Relaxed structures from a DFT study of CH2 adsorbed on Si(100)-(2×1), with one OH and one H on each dimer, and every OH on the same side of the row

They can include metastable forms and reference structures, such as a clean host or a free molecule. Learned potentials proposed many of the starting structures, and made any amorphous part.

A slab (CH26O4Si56), relaxed in r2SCAN+rVV10 with the first 32 atoms held:
87
Lattice="10.8715 0 0 0 10.8715 0 0 0 28" pbc="T T F"
H 0.806 0.806 5.006
H 6.239 0.804 5
H 1.912 1.912 5.006
H 7.35 1.914 5
H 3.524 3.524 5.006
H 8.957 3.522 5
H 4.63 4.63 5.006
H 10.068 4.632 5
H 0.804 6.239 5
H 6.242 6.242 5.006
H 7.348 7.348 5.006
H 1.914 7.35 5
H 3.522 8.957 5
H 8.959 8.959 5.006
H 4.632 10.068 5
H 10.066 10.066 5.006
Si 0 0 5.928
Si 5.436 0 5.928
Si 2.718 2.718 5.928
Si 8.154 2.718 5.928
Si 0 5.436 5.928
Si 5.436 5.436 5.928
Si 2.718 8.154 5.928
Si 8.154 8.154 5.928
Si 4.077 1.359 7.287
Si 9.513 1.359 7.287
Si 1.359 4.077 7.287
Si 6.795 4.077 7.287
Si 4.077 6.795 7.287
Si 9.513 6.795 7.287
Si 1.359 9.513 7.287
Si 6.795 9.513 7.287
Si 8.14 0.019 8.644
Si 5.446 2.698 8.646
Si 10.848 2.743 8.644
Si 2.699 5.448 8.645
Si 8.179 5.414 8.641
Si 0.019 8.137 8.644
Si 5.412 8.178 8.641
Si 2.739 10.854 8.644
Si 1.359 1.365 9.925
Si 4.056 4.058 9.948
Si 6.797 6.796 9.914
Si 9.524 9.522 9.941
Si 6.793 1.357 10.061
Si 9.515 4.081 10.08
Si 1.36 6.793 10.062
Si 4.077 9.517 10.076
Si 5.449 5.42 11.225
Si 8.157 8.15 11.241
Si 0.033 0.005 11.264
Si 2.691 2.698 11.294
Si 5.447 0.003 11.466
Si 8.149 2.708 11.456
Si 0.012 5.444 11.472
Si 2.719 8.142 11.456
Si 9.578 1.294 12.706
Si 4.026 1.412 12.736
Si 6.729 4.134 12.716
Si 4.155 6.713 12.69
Si 9.453 6.87 12.72
Si 6.863 9.439 12.726
Si 1.312 9.56 12.731
Si 1.409 4.027 12.767
Si 4.935 3.227 13.939
Si 7.652 5.938 13.913
Si 5.923 7.638 13.934
Si 10.366 8.664 13.94
Si 8.649 10.38 13.939
Si 3.228 4.955 13.957
Si 2.522 0.195 14.071
Si 0.183 2.5 14.094
C 1.347 1.346 15.008
H 9.623 3.97 15.098
H 3.306 10.28 15.072
H 5.311 2.869 15.342
O 10.178 3.213 15.313
H 8.027 5.56 15.316
H 10.723 8.297 15.345
O 2.789 5.411 15.49
O 5.378 7.968 15.472
O 8.149 10.782 15.477
H 0.728 0.716 15.661
H 1.951 1.975 15.676
H 8.528 0.71 15.854
H 3.349 6.077 15.903
H 5.898 8.59 15.989
